Relaxed crystal structures

Mg2HgCdSe4 (I-42m), relaxed in r2SCAN:
{"group": "I-42m", "cell": {"a": 6.072, "c": 12.012}, "sites": [["Mg", "4d", 0, 0.5, 0.25], ["Hg", "2a", 0, 0, 0], ["Cd", "2b", 0, 0, 0.5], ["Se", "8i", 0.2481, 0.2481, 0.3685]]}

Mg2HgCdSe4 (Pmn21), relaxed in r2SCAN+rVV10:
{"group": "Pmn2_1", "cell": {"a": 8.546, "b": 7.354, "c": 6.957}, "sites": [["Mg", "4b", 0.2504, 0.3323, 0], ["Cd", "2a", 0, 0.8308, 0.0018], ["Hg", "2a", 0, 0.1697, 0.5037], ["Se", "2a", 0, 0.8256, 0.3823], ["Se", "2a", 0, 0.1727, 0.8871], ["Se", "4b", 0.2517, 0.342, 0.3685]]}
